Relaxed structures from a DFT study of these cases:
- a Ge dangling bond (backed by three Ge) with added F near the interface of SiO2 on Ge(001)
- a Ge dangling bond (backed by three Ge) near the interface of SiO2 on Ge(001)

They can include metastable forms and reference structures, such as a clean host or a free molecule. Learned potentials proposed many of the starting structures, and made any amorphous part.

A periodic cell (Ge96H3O71Si30, charge +1), relaxed in HSE06:
200
Lattice="11.3532 0 0 0 11.3532 0 -0.0758 -0.4005 28.642" pbc="T T T"
O 11.316 5.708 0.391
O 5.633 11.212 0.386
Ge 9.838 10.117 0.63
Ge 6.926 6.869 0.805
Ge 10.267 4.382 0.894
Ge 6.691 1.111 1.04
Ge 3.643 3.694 1.048
Ge 1.999 1.85 1.099
Ge 1.132 6.797 1.137
Ge 4.504 10.039 1.05
Ge 8.428 5.473 2.16
Ge 11.172 8.582 2.152
Ge 0.051 2.741 2.298
Ge 5.645 8.331 2.324
Ge 8.438 11.271 2.265
Ge 5.458 2.725 2.361
Ge 2.701 5.471 2.426
Ge 2.851 11.292 2.364
Ge 9.815 7.027 3.579
Ge 1.326 9.844 3.644
Ge 9.889 1.33 3.654
Ge 7.018 4.116 3.655
Ge 4.179 6.943 3.716
Ge 7.093 9.776 3.713
Ge 4.217 1.271 3.875
Ge 1.316 4.119 3.88
Ge 8.448 2.72 5.087
Ge 5.628 5.541 5.11
Ge 11.213 5.623 5.107
Ge 2.737 8.401 5.08
Ge 8.473 8.364 5.13
Ge 11.289 11.251 5.095
Ge 2.768 2.695 5.234
Ge 5.665 11.181 5.17
Ge 7.067 1.289 6.548
Ge 9.826 4.172 6.525
Ge 1.329 6.992 6.532
Ge 7.025 6.966 6.535
Ge 4.168 9.794 6.535
Ge 9.889 9.807 6.525
Ge 1.322 1.281 6.58
Ge 4.216 4.139 6.567
Ge 11.259 2.743 7.933
Ge 2.763 5.561 7.941
Ge 5.59 8.372 7.932
Ge 8.47 11.216 7.949
Ge 5.628 2.705 7.967
Ge 8.42 5.558 7.974
Ge 11.291 8.405 7.973
Ge 2.757 11.221 7.969
Ge 9.869 1.308 9.348
Ge 7.013 9.795 9.34
Ge 4.191 1.29 9.382
Ge 1.349 4.13 9.363
Ge 7.029 4.126 9.4
Ge 4.185 6.967 9.363
Ge 9.86 6.97 9.384
Ge 1.347 9.818 9.401
Ge 5.607 -0.151 10.779
Ge 11.276 -0.081 10.782
Ge 2.763 2.713 10.803
Ge 8.451 2.684 10.782
Ge 11.283 5.532 10.787
Ge 5.591 5.552 10.794
Ge 2.79 8.395 10.774
Ge 8.423 8.401 10.778
Ge 1.342 1.296 12.239
Ge 7.026 1.264 12.188
Ge 4.203 4.125 12.228
Ge 9.881 4.072 12.2
Ge 1.356 6.994 12.156
Ge 7.006 6.978 12.203
Ge 4.184 9.803 12.223
Ge 9.801 9.893 12.169
Ge 8.421 5.491 13.537
Ge 11.26 8.463 13.47
Ge 2.752 -0.149 13.645
Ge 5.624 2.642 13.611
Ge 2.738 5.575 13.621
Ge 8.394 -0.11 13.695
Ge 11.27 2.667 13.693
Ge 5.608 8.415 13.659
Ge 9.874 6.972 14.792
Ge 4.178 1.251 15.049
Ge 7.1 4.021 14.986
Ge 1.332 4.146 15.066
Ge 4.287 6.939 15.1
Ge 1.332 9.774 15.057
Ge 6.984 9.801 15.146
Ge 9.857 1.24 15.157
Ge 2.181 7.702 16.006
Ge 0.258 6.035 16.191
Ge 3.042 2.973 16.329
Ge 8.677 8.444 16.276
Ge 8.8 3.021 16.436
Ge 5.529 5.233 16.358
Ge 5.528 -0.126 16.543
Ge 10.998 10.872 16.521
H 9.883 4.096 16.574
O 9.957 9.501 16.829
O 4.186 4.216 16.855
O 6.592 1.013 17.367
O 6.462 5.657 17.799
O 10.859 6.067 17.784
O 8.245 7.623 17.758
O 4.591 10.394 17.813
O 2.433 2.34 17.863
O 8.35 2.706 18.117
O 5.683 8.055 18.135
O -0.034 -0.049 18.203
Si 6.924 7.06 18.474
Si 7.018 1.942 18.625
O 1.224 4.487 18.756
Si 5.175 9.365 18.932
O 5.863 2.986 19.001
Si 2.225 3.291 19.155
Si 0.146 5.598 19.198
O 8.972 10.619 19.328
Si 10.573 10.744 19.541
O 3.575 4.01 19.622
O 6.442 9.984 19.684
O 0.838 6.897 19.869
O 11.065 9.259 19.923
O 7.264 1.092 19.963
O 4.068 8.893 19.983
O 10.387 4.949 20.143
O 7.267 7.004 20.067
Si 5.058 3.756 20.151
Si 7.646 10.9 20.199
O 1.683 2.418 20.395
O 5.62 5.205 20.495
O 10.885 0.411 20.746
Si 0.52 8.194 20.789
O 9.571 2.645 21.21
Si 6.894 5.876 21.183
O 8.079 4.798 21.307
O 1.878 8.902 21.306
Si 9.584 4.255 21.354
Si 3.414 8.416 21.375
O 3.381 6.794 21.508
O 5.042 2.963 21.555
O 7.873 10.626 21.762
Si 10.459 1.464 21.887
Si 1.64 2.918 21.94
O 1.707 4.562 21.858
O 11.1 7.665 22.112
Si 2.692 5.708 22.504
O 0.368 2.185 22.58
O 4.2 9.11 22.602
O 6.496 6.391 22.671
O 10.315 4.611 22.754
O 2.873 2.455 22.855
Si 4.255 3.285 22.937
Si 8.196 0.05 23.145
O 9.68 0.662 23.053
O 3.897 4.852 23.174
O 7.19 1.289 23.371
O 1.787 6.583 23.517
O 4.86 0.171 23.562
Si 0.386 7.409 23.585
Si 4.357 10.035 23.922
O 5.153 2.746 24.138
Si 5.822 1.284 24.22
Si 9.923 5.165 24.215
O 8.34 5.37 24.165
Si 7.062 6.325 24.199
O 0.637 8.854 24.244
O 7.987 10.357 24.349
O 10.699 6.556 24.466
O 7.523 7.811 24.579
O 2.914 10.201 24.606
O 5.5 9.42 24.899
Si 7.096 9.259 25.127
Si 1.64 9.519 25.306
O 10.23 4.154 25.439
O 6.132 5.723 25.401
O 6.116 1.016 25.793
O 8.306 2.454 26.074
O 0.807 10.591 26.195
O 2.218 8.34 26.25
Si 9.204 3.696 26.605
H 9.617 7.892 26.645
O 7.514 9.32 26.698
Si 6.886 2.059 26.761
Si 6.534 4.976 26.802
O 6.013 3.439 26.858
O 8.163 4.916 26.955
Si 8.638 8.516 27.557
Si 2.44 8.36 27.84
Si 0.815 10.87 27.793
O 9.936 3.239 27.961
O 1.671 0.855 28.075
O 5.935 5.745 28.103
O 7.208 1.461 28.209
O 3.943 8.788 28.22
H 3.92 3.648 28.253
O 2.049 6.921 28.418
O 10.751 -0.322 28.547
O 1.47 9.523 28.472
O 8.012 7.469 28.594

A periodic cell (FGe96H3O71Si30, charge -2), relaxed in r2SCAN:
201
Lattice="11.3532 0 0 0 11.3532 0 -0.0758 -0.4005 28.642" pbc="T T T"
O 11.297 5.659 0.37
O 5.596 11.181 0.354
Ge 9.784 10.043 0.688
Ge 6.845 6.801 0.768
Ge 10.227 4.341 0.893
Ge 6.659 1.069 1.048
Ge 3.607 3.646 1.049
Ge 1.957 1.809 1.102
Ge 4.476 10.007 1.065
Ge 1.098 6.747 1.164
Ge 8.381 5.447 2.136
Ge 11.143 8.534 2.185
Ge 0.018 2.712 2.308
Ge 5.632 8.299 2.315
Ge 8.402 11.236 2.29
Ge 5.434 2.696 2.359
Ge 2.685 5.428 2.435
Ge 2.825 11.263 2.38
Ge 9.768 6.983 3.594
Ge 9.862 1.298 3.67
Ge 6.998 4.084 3.66
Ge 4.163 6.911 3.719
Ge 7.059 9.738 3.738
Ge 1.305 9.807 3.663
Ge 4.197 1.243 3.888
Ge 1.291 4.084 3.895
Ge 8.444 2.711 5.099
Ge 5.63 5.529 5.12
Ge 11.216 5.616 5.108
Ge 2.74 8.382 5.088
Ge 8.467 8.353 5.146
Ge 11.286 11.237 5.11
Ge 2.768 2.683 5.248
Ge 5.659 11.176 5.186
Ge 9.83 4.166 6.535
Ge 4.167 9.774 6.55
Ge 9.889 9.795 6.549
Ge 1.326 1.268 6.601
Ge 7.061 1.279 6.57
Ge 4.219 4.129 6.587
Ge 1.326 6.976 6.55
Ge 7.028 6.952 6.561
Ge 11.289 2.764 7.941
Ge 5.655 2.721 7.988
Ge 2.794 5.579 7.957
Ge 8.453 5.567 7.992
Ge 5.613 8.38 7.954
Ge 11.317 8.416 7.992
Ge 2.782 11.221 7.979
Ge 8.492 11.233 7.968
Ge 4.214 1.293 9.394
Ge 9.898 1.334 9.364
Ge 7.056 4.144 9.426
Ge 1.384 4.15 9.384
Ge 4.213 6.978 9.399
Ge 9.887 6.987 9.415
Ge 1.37 9.832 9.431
Ge 7.041 9.807 9.365
Ge 5.655 -0.118 10.796
Ge -0.028 -0.03 10.797
Ge 2.82 2.74 10.806
Ge 8.51 2.733 10.8
Ge -0.005 5.582 10.815
Ge 5.651 5.587 10.816
Ge 2.84 8.437 10.797
Ge 8.473 8.443 10.809
Ge 7.094 1.294 12.198
Ge 4.252 4.143 12.234
Ge 9.945 4.12 12.23
Ge 1.429 7.033 12.204
Ge 7.051 7.018 12.244
Ge 9.866 9.932 12.196
Ge 1.394 1.342 12.265
Ge 4.241 9.839 12.258
Ge 0.004 8.556 13.506
Ge 5.712 2.695 13.607
Ge 2.863 5.607 13.613
Ge 8.508 5.565 13.569
Ge 2.817 -0.083 13.664
Ge 8.478 -0.043 13.715
Ge 0.004 2.745 13.731
Ge 5.657 8.444 13.704
Ge 9.967 7.056 14.824
Ge 7.152 4.098 15.004
Ge 4.247 1.33 15.057
Ge 1.401 4.273 15.089
Ge 4.244 7.011 15.131
Ge 1.41 9.85 15.101
Ge 9.911 1.334 15.202
Ge 7.047 9.858 15.151
Ge 0.401 6.219 16.22
Ge 3.134 3.09 16.306
Ge 5.582 5.347 16.342
Ge 2.278 7.907 16.325
Ge 8.772 8.554 16.286
Ge 5.591 -0.072 16.54
Ge 8.856 3.126 16.471
Ge 11.106 10.982 16.532
H 9.924 4.2 16.674
O 10.065 9.593 16.877
O 4.296 4.279 16.955
O 6.698 1.03 17.386
O 2.51 2.381 17.831
O 6.606 5.723 17.767
O 10.879 6.114 17.786
O 8.289 7.805 17.809
O 4.655 10.466 17.845
F 2.557 8.33 18.012
O 8.408 2.776 18.172
O 5.676 8.057 18.193
O 0.055 0.036 18.252
Si 6.991 7.134 18.467
Si 7.08 1.983 18.631
O 1.291 4.539 18.725
Si 5.212 9.409 18.945
O 5.888 3.005 18.982
Si 2.237 3.3 19.12
Si 0.164 5.602 19.172
O 9.033 10.706 19.312
Si 10.635 10.772 19.536
O 6.534 10.002 19.645
O 3.573 3.943 19.741
O 0.834 6.855 19.939
O 11.08 9.259 19.894
O 7.292 1.14 19.992
Si 5.106 3.776 20.138
O 10.41 4.885 20.095
O 7.345 7.034 20.07
O 4.192 9.014 20.117
Si 7.7 10.946 20.177
O 1.576 2.44 20.324
O 5.635 5.256 20.419
O 10.931 0.36 20.824
Si 0.528 8.201 20.773
Si 6.92 5.887 21.136
O 9.588 2.613 21.218
Si 9.593 4.229 21.314
O 8.082 4.774 21.272
O 1.893 8.898 21.3
Si 3.432 8.42 21.391
O 3.402 6.788 21.46
O 5.21 3.027 21.575
O 7.93 10.646 21.745
O 1.688 4.566 21.842
Si 10.485 1.45 21.919
Si 1.636 2.921 21.873
O 11.082 7.705 22.107
Si 2.697 5.708 22.453
O 0.402 2.188 22.596
O 6.501 6.386 22.631
O 2.937 2.435 22.683
O 10.32 4.61 22.717
O 4.14 9.024 22.719
Si 4.295 3.287 22.885
Si 8.2 0.059 23.143
O 9.684 0.691 23.107
O 3.894 4.843 23.139
O 7.167 1.284 23.353
O 4.846 0.128 23.549
O 1.802 6.596 23.471
Si 0.394 7.412 23.559
Si 4.33 10.011 23.982
O 5.101 2.708 24.139
O 8.351 5.388 24.127
Si 5.799 1.255 24.207
Si 9.93 5.155 24.184
Si 7.052 6.316 24.163
O 0.651 8.852 24.229
O 7.965 10.351 24.335
O 10.727 6.535 24.448
O 7.487 7.805 24.579
O 2.901 10.227 24.693
O 5.485 9.424 24.964
Si 7.088 9.259 25.145
O 6.11 5.667 25.329
Si 1.616 9.498 25.337
O 10.209 4.123 25.4
O 6.105 0.965 25.773
O 8.297 2.404 26.049
O 0.736 10.54 26.214
O 2.181 8.297 26.261
Si 9.187 3.661 26.578
Si 6.877 2.01 26.749
H 9.624 7.896 26.652
O 7.535 9.328 26.702
O 5.997 3.388 26.808
Si 6.5 4.934 26.75
O 8.132 4.877 26.9
Si 8.622 8.475 27.577
Si 0.75 10.818 27.819
O 9.926 3.214 27.929
Si 2.405 8.316 27.861
O 5.86 5.71 28.018
O 1.61 0.806 28.067
O 7.189 1.415 28.197
O 3.909 8.763 28.214
H 3.875 3.598 28.251
O 2.017 6.873 28.428
O 7.942 7.351 28.483
O 1.421 9.473 28.482
O 10.68 -0.384 28.56

A periodic cell (FGe96H3O71Si30, charge -1, net moment 1 μB), relaxed in r2SCAN:
201
Lattice="11.3532 0 0 0 11.3532 0 -0.0758 -0.4005 28.642" pbc="T T T"
O 11.328 5.684 0.372
O 5.631 11.204 0.364
Ge 9.814 10.083 0.671
Ge 6.906 6.839 0.789
Ge 10.26 4.364 0.889
Ge 6.69 1.098 1.05
Ge 1.99 1.833 1.105
Ge 3.635 3.675 1.052
Ge 4.502 10.033 1.056
Ge 1.127 6.774 1.165
Ge 8.416 5.458 2.151
Ge 11.165 8.56 2.176
Ge 0.045 2.729 2.303
Ge 5.65 8.321 2.314
Ge 8.427 11.258 2.288
Ge 5.457 2.717 2.364
Ge 2.704 5.449 2.441
Ge 2.851 11.283 2.377
Ge 9.801 7.006 3.593
Ge 9.889 1.317 3.667
Ge 7.02 4.102 3.664
Ge 4.186 6.93 3.718
Ge 1.328 9.829 3.658
Ge 7.083 9.759 3.731
Ge 4.219 1.261 3.887
Ge 1.312 4.1 3.894
Ge 8.459 2.718 5.099
Ge 5.642 5.54 5.122
Ge 11.226 5.62 5.114
Ge 2.752 8.393 5.085
Ge 8.479 8.361 5.144
Ge 11.301 11.248 5.11
Ge 2.779 2.691 5.249
Ge 5.672 11.181 5.185
Ge 9.84 4.172 6.536
Ge 1.339 6.988 6.545
Ge 4.177 9.783 6.547
Ge 9.9 9.805 6.543
Ge 1.337 1.277 6.6
Ge 7.077 1.286 6.565
Ge 4.229 4.138 6.583
Ge 7.038 6.962 6.557
Ge 11.288 2.76 7.945
Ge 5.655 2.717 7.984
Ge 2.791 5.576 7.956
Ge 8.451 5.566 7.99
Ge 5.614 8.38 7.952
Ge 11.315 8.415 7.989
Ge 2.782 11.219 7.979
Ge 8.493 11.229 7.966
Ge 4.214 1.289 9.389
Ge 9.896 1.328 9.363
Ge 1.379 4.147 9.383
Ge 7.055 4.142 9.419
Ge 4.211 6.977 9.391
Ge 9.885 6.984 9.409
Ge 1.369 9.829 9.425
Ge 7.038 9.806 9.361
Ge 5.642 -0.131 10.795
Ge 11.313 -0.047 10.797
Ge 2.806 2.723 10.802
Ge 8.496 2.718 10.798
Ge -0.021 5.568 10.813
Ge 5.635 5.572 10.811
Ge 2.826 8.422 10.796
Ge 8.459 8.428 10.804
Ge 7.078 1.281 12.196
Ge 4.238 4.128 12.224
Ge 9.929 4.106 12.224
Ge 1.414 7.017 12.199
Ge 7.037 7.005 12.236
Ge 9.853 9.914 12.19
Ge 1.382 1.328 12.26
Ge 4.227 9.825 12.252
Ge -0.021 8.529 13.505
Ge 5.687 2.676 13.607
Ge 8.484 5.543 13.563
Ge 2.839 5.58 13.607
Ge 2.794 -0.11 13.663
Ge 8.452 -0.07 13.711
Ge -0.02 2.723 13.725
Ge 5.631 8.421 13.701
Ge 9.943 7.029 14.819
Ge 7.127 4.083 14.999
Ge 4.224 1.306 15.052
Ge 1.379 4.248 15.081
Ge 4.22 6.985 15.12
Ge 1.381 9.828 15.095
Ge 7.022 9.837 15.15
Ge 9.888 1.31 15.188
Ge 0.378 6.193 16.215
Ge 3.1 3.055 16.309
Ge 5.553 5.325 16.342
Ge 2.253 7.88 16.299
Ge 8.741 8.52 16.284
Ge 5.568 -0.089 16.542
Ge 8.83 3.1 16.458
Ge 11.071 10.955 16.526
H 9.902 4.173 16.643
O 4.269 4.247 16.929
O 10.035 9.564 16.857
O 6.669 1.026 17.371
O 2.484 2.361 17.837
O 6.566 5.703 17.768
O 10.869 6.1 17.781
O 8.276 7.758 17.8
O 4.635 10.451 17.841
F 2.54 8.293 17.981
O 0.023 0.024 18.234
O 8.39 2.756 18.155
O 5.671 8.053 18.173
Si 6.967 7.112 18.468
Si 7.059 1.97 18.626
O 1.267 4.52 18.726
Si 5.199 9.395 18.94
O 5.876 2.997 18.984
Si 2.225 3.291 19.127
Si 0.152 5.594 19.176
O 9.02 10.681 19.319
Si 10.622 10.764 19.535
O 6.517 9.992 19.644
O 3.565 3.951 19.713
O 0.823 6.85 19.936
O 11.086 9.257 19.884
O 7.28 1.125 19.981
Si 5.089 3.766 20.141
O 10.389 4.888 20.093
O 7.32 7.022 20.069
O 4.174 8.989 20.099
Si 7.685 10.931 20.181
O 1.589 2.43 20.34
O 5.621 5.244 20.432
O 10.922 0.365 20.809
Si 0.526 8.198 20.773
Si 6.905 5.879 21.146
O 9.577 2.612 21.216
Si 9.582 4.229 21.317
O 8.069 4.769 21.278
O 1.89 8.893 21.304
Si 3.429 8.416 21.394
O 3.4 6.786 21.473
O 5.173 3.011 21.574
O 1.687 4.564 21.845
O 7.906 10.642 21.752
Si 10.476 1.448 21.913
Si 1.632 2.918 21.889
O 11.077 7.715 22.108
Si 2.69 5.708 22.464
O 0.388 2.187 22.596
O 6.492 6.378 22.642
O 2.92 2.437 22.721
O 10.314 4.614 22.716
O 4.154 9.041 22.703
Si 4.283 3.286 22.9
Si 8.195 0.058 23.145
O 9.682 0.678 23.096
O 3.888 4.844 23.152
O 7.173 1.292 23.364
O 1.79 6.598 23.476
O 4.855 0.136 23.567
Si 0.385 7.42 23.561
Si 4.339 10.014 23.978
O 5.11 2.72 24.146
O 8.344 5.375 24.138
Si 5.806 1.268 24.219
Si 9.927 5.16 24.182
Si 7.055 6.319 24.172
O 0.643 8.857 24.242
O 7.966 10.36 24.347
O 10.71 6.548 24.445
O 7.504 7.809 24.566
O 2.906 10.222 24.683
O 5.489 9.417 24.962
Si 7.093 9.255 25.141
Si 1.621 9.505 25.336
O 10.226 4.138 25.403
O 6.122 5.696 25.363
O 6.114 0.992 25.79
O 8.309 2.431 26.056
O 0.759 10.558 26.221
O 2.186 8.308 26.269
Si 9.206 3.682 26.582
H 9.655 7.913 26.647
O 7.535 9.309 26.705
Si 6.891 2.037 26.757
O 6.016 3.418 26.838
Si 6.527 4.961 26.775
O 8.159 4.903 26.92
Si 8.654 8.494 27.569
Si 0.784 10.843 27.822
O 9.949 3.233 27.934
Si 2.43 8.342 27.862
O 1.652 0.828 28.074
O 5.91 5.74 28.059
O 7.219 1.442 28.205
O 3.935 8.802 28.203
H 3.908 3.63 28.258
O 2.067 6.899 28.45
O 8.021 7.382 28.531
O 1.445 9.495 28.492
O 10.721 -0.341 28.576
